Relaxed structures: Ta7Ni6

Films of Ta7Ni6 with (10-11) faces were cut to different thicknesses. Each has the bulk's composition, and bare surfaces. The in-plane lattice was held at the bulk's, and all atoms relaxed.

Ta7Ni6 (R-3m), relaxed in r2SCAN+rVV10:
{"group": "R-3m", "cell": {"a": 4.882, "c": 26.682}, "sites": [["Ni", "18h", 0.0063, 0.5032, 0.4115], ["Ta", "3a", 0, 0, 0], ["Ta", "6c", 0, 0, 0.1642], ["Ta", "6c", 0, 0, 0.3454], ["Ta", "6c", 0, 0, 0.4507]]}

The (10-11) surface of Ta7Ni6 (R-3m), 4.2 Å film, relaxed in r2SCAN:
13
Lattice="4.897 0 0 -2.4485 9.0312 0 0 0 16.757" pbc="T T F"
Ni 0 6.381 6.697
Ta 2.448 5.493 6.811
Ta 2.448 8.257 7.067
Ni 1.179 1.524 7.945
Ni 3.718 1.524 7.945
Ta 0 4.123 7.908
Ta 0 8.37 8.379
Ta 2.448 3.585 8.849
Ni -1.269 6.184 8.812
Ni 1.269 6.184 8.812
Ta 2.448 8.482 9.69
Ta 0 2.215 9.946
Ni 2.448 1.327 10.06

The (10-11) surface of Ta7Ni6 (R-3m), 4.2 Å film, relaxed in PBEsol:
13
Lattice="4.8709 0 0 -2.4355 8.9978 0 0 0 16.757" pbc="T T F"
Ni 0 6.366 6.706
Ta 2.435 5.471 6.821
Ta 2.435 8.222 7.074
Ni 1.178 1.524 7.935
Ni 3.693 1.524 7.935
Ta 0 4.101 7.9
Ta 0 8.339 8.379
Ni -1.258 6.156 8.822
Ni 1.258 6.156 8.822
Ta 2.435 3.579 8.857
Ta 2.435 8.456 9.683
Ta 0 2.209 9.936
Ni 2.435 1.313 10.051

The (10-11) surface of Ta7Ni6 (R-3m), 4.2 Å film, relaxed in r2SCAN+rVV10:
13
Lattice="4.8816 0 0 -2.4408 9.006 0 0 0 16.757" pbc="T T F"
Ni 0 6.37 6.699
Ta 2.441 5.477 6.808
Ta 2.441 8.235 7.065
Ni 1.176 1.522 7.945
Ni 3.705 1.522 7.945
Ta 0 4.109 7.902
Ta 0 8.346 8.379
Ni -1.265 6.165 8.812
Ni 1.265 6.165 8.812
Ta 2.441 3.578 8.855
Ta 2.441 8.458 9.692
Ta 0 2.21 9.949
Ni 2.441 1.317 10.058

The (10-11) surface of Ta7Ni6 (R-3m), 8.3 Å film, relaxed in r2SCAN:
26
Lattice="4.897 0 0 -2.4485 9.0312 0 0 0 20.9234" pbc="T T F"
Ta 2.448 5.408 6.736
Ni 0 6.32 6.666
Ta 2.448 8.139 7.018
Ta 0 3.99 7.769
Ni 1.166 1.548 8.059
Ni 3.731 1.548 8.059
Ta 0 8.369 8.229
Ni -1.243 6.223 8.774
Ni 1.243 6.223 8.774
Ta 2.448 3.653 9.049
Ta 2.448 8.502 9.778
Ni 2.448 1.1 10.109
Ta 0 2.235 10.26
Ta 0 4.812 10.663
Ni 2.448 5.947 10.815
Ta 0 7.576 11.146
Ta 2.448 3.394 11.875
Ni 1.243 0.823 12.149
Ni 3.654 0.823 12.149
Ta 2.448 7.709 12.694
Ni -1.166 5.498 12.864
Ni 1.166 5.498 12.864
Ta 0 3.057 13.155
Ta 0 7.939 13.905
Ta 2.448 1.638 14.188
Ni 0 0.727 14.257

The (10-11) surface of Ta7Ni6 (R-3m), 8.3 Å film, relaxed in PBEsol:
26
Lattice="4.8709 0 0 -2.4355 8.9978 0 0 0 20.9234" pbc="T T F"
Ni 0 6.304 6.685
Ta 2.435 5.365 6.752
Ta 2.435 8.078 7.039
Ta 0 3.976 7.79
Ni 1.165 1.547 8.052
Ni 3.706 1.547 8.052
Ta 0 8.34 8.247
Ni -1.235 6.192 8.785
Ni 1.235 6.192 8.785
Ta 2.435 3.636 9.061
Ta 2.435 8.473 9.781
Ni 2.435 1.102 10.101
Ta 0 2.227 10.251
Ta 0 4.794 10.672
Ni 2.435 5.918 10.823
Ta 0 7.545 11.142
Ta 2.435 3.385 11.863
Ni 1.235 0.828 12.139
Ni 3.636 0.828 12.139
Ta 2.435 7.678 12.677
Ni -1.165 5.474 12.872
Ni 1.165 5.474 12.872
Ta 0 3.044 13.134
Ta 0 7.941 13.884
Ni 0 0.717 14.239
Ta 2.435 1.656 14.171

The (10-11) surface of Ta7Ni6 (R-3m), 8.3 Å film, relaxed in r2SCAN+rVV10:
26
Lattice="4.8816 0 0 -2.4408 9.006 0 0 0 20.9234" pbc="T T F"
Ta 2.441 5.389 6.74
Ni 0 6.309 6.675
Ta 2.441 8.116 7.02
Ta 0 3.978 7.774
Ni 1.164 1.546 8.06
Ni 3.718 1.546 8.06
Ta 0 8.349 8.236
Ni -1.239 6.205 8.779
Ni 1.239 6.205 8.779
Ta 2.441 3.646 9.056
Ta 2.441 8.478 9.78
Ni 2.441 1.098 10.108
Ta 0 2.227 10.259
Ta 0 4.799 10.665
Ni 2.441 5.929 10.815
Ta 0 7.555 11.144
Ta 2.441 3.381 11.868
Ni 1.239 0.822 12.144
Ni 3.643 0.822 12.144
Ta 2.441 7.684 12.688
Ni -1.164 5.481 12.863
Ni 1.164 5.481 12.863
Ta 0 3.049 13.15
Ta 0 7.917 13.904
Ni 0 0.718 14.249
Ta 2.441 1.638 14.184

The (10-11) surface of Ta7Ni6 (R-3m), 12.5 Å film, relaxed in r2SCAN:
39
Lattice="4.897 0 0 -2.4485 9.0312 0 0 0 25.0899" pbc="T T F"
Ta 2.448 5.363 6.737
Ni 0 6.298 6.651
Ta 2.448 8.107 6.985
Ta 0 3.975 7.782
Ni 1.164 1.539 8.057
Ni 3.733 1.539 8.057
Ta 0 8.354 8.188
Ni -1.241 6.205 8.766
Ni 1.241 6.205 8.766
Ta 2.448 3.636 9.043
Ta 2.448 8.51 9.724
Ni 2.448 1.118 10.108
Ta 0 2.242 10.275
Ta 0 4.832 10.698
Ni 2.448 5.889 10.803
Ta 0 7.631 11.06
Ta 2.448 3.36 11.85
Ni 1.248 0.837 12.16
Ni 3.649 0.837 12.16
Ta 2.448 7.708 12.545
Ni -1.2 5.548 12.93
Ni 1.2 5.548 12.93
Ta 0 3.025 13.24
Ta 0 7.786 14.03
Ni 0 0.497 14.287
Ta 2.448 1.553 14.392
Ta 2.448 4.143 14.815
Ni 0 5.267 14.982
Ta 2.448 6.907 15.366
Ta 0 2.749 16.046
Ni 1.208 0.18 16.323
Ni 3.689 0.18 16.323
Ta 0 7.062 16.902
Ni -1.284 4.846 17.033
Ni 1.284 4.846 17.033
Ta 2.448 2.41 17.308
Ta 2.448 7.31 18.105
Ni 2.448 0.087 18.439
Ta 0 1.022 18.353

The (10-11) surface of Ta7Ni6 (R-3m), 12.5 Å film, relaxed in PBEsol:
39
Lattice="4.8709 0 0 -2.4355 8.9978 0 0 0 25.0899" pbc="T T F"
Ni 0 6.284 6.677
Ta 2.435 5.329 6.764
Ta 2.435 8.056 7.018
Ta 0 3.96 7.809
Ni 1.163 1.539 8.067
Ni 3.708 1.539 8.067
Ta 0 8.326 8.218
Ni -1.232 6.177 8.786
Ni 1.232 6.177 8.786
Ta 2.435 3.623 9.068
Ta 2.435 8.485 9.742
Ni 2.435 1.117 10.115
Ta 0 2.235 10.282
Ta 0 4.813 10.707
Ni 2.435 5.859 10.818
Ta 0 7.593 11.071
Ta 2.435 3.349 11.854
Ni 1.24 0.84 12.16
Ni 3.631 0.84 12.16
Ta 2.435 7.68 12.545
Ni -1.196 5.521 12.93
Ni 1.196 5.521 12.93
Ta 0 3.012 13.236
Ta 0 7.766 14.019
Ni 0 0.503 14.272
Ta 2.435 1.549 14.383
Ta 2.435 4.126 14.808
Ni 0 5.245 14.975
Ta 2.435 6.875 15.348
Ta 0 2.739 16.022
Ni 1.204 0.185 16.304
Ni 3.667 0.185 16.304
Ta 0 7.033 16.872
Ni -1.273 4.823 17.023
Ni 1.273 4.823 17.023
Ta 2.435 2.402 17.281
Ta 2.435 7.304 18.071
Ta 0 1.033 18.326
Ni 2.435 0.078 18.412

The (10-11) surface of Ta7Ni6 (R-3m), 12.5 Å film, relaxed in r2SCAN+rVV10:
39
Lattice="4.8816 0 0 -2.4408 9.006 0 0 0 25.0899" pbc="T T F"
Ta 2.441 5.345 6.747
Ni 0 6.288 6.666
Ta 2.441 8.088 6.994
Ta 0 3.963 7.791
Ni 1.162 1.538 8.065
Ni 3.72 1.538 8.065
Ta 0 8.335 8.202
Ni -1.237 6.188 8.778
Ni 1.237 6.188 8.778
Ta 2.441 3.631 9.057
Ta 2.441 8.486 9.733
Ni 2.441 1.116 10.114
Ta 0 2.234 10.281
Ta 0 4.819 10.703
Ni 2.441 5.872 10.809
Ta 0 7.606 11.065
Ta 2.441 3.35 11.851
Ni 1.244 0.835 12.16
Ni 3.638 0.835 12.16
Ta 2.441 7.687 12.545
Ni -1.197 5.532 12.929
Ni 1.197 5.532 12.929
Ta 0 3.017 13.238
Ta 0 7.767 14.025
Ni 0 0.495 14.281
Ta 2.441 1.549 14.387
Ta 2.441 4.133 14.808
Ni 0 5.251 14.976
Ta 2.441 6.887 15.357
Ta 0 2.736 16.033
Ni 1.204 0.179 16.312
Ni 3.678 0.179 16.312
Ta 0 7.038 16.888
Ni -1.279 4.83 17.025
Ni 1.279 4.83 17.025
Ta 2.441 2.404 17.299
Ta 2.441 7.285 18.096
Ta 0 1.022 18.343
Ni 2.441 0.079 18.423
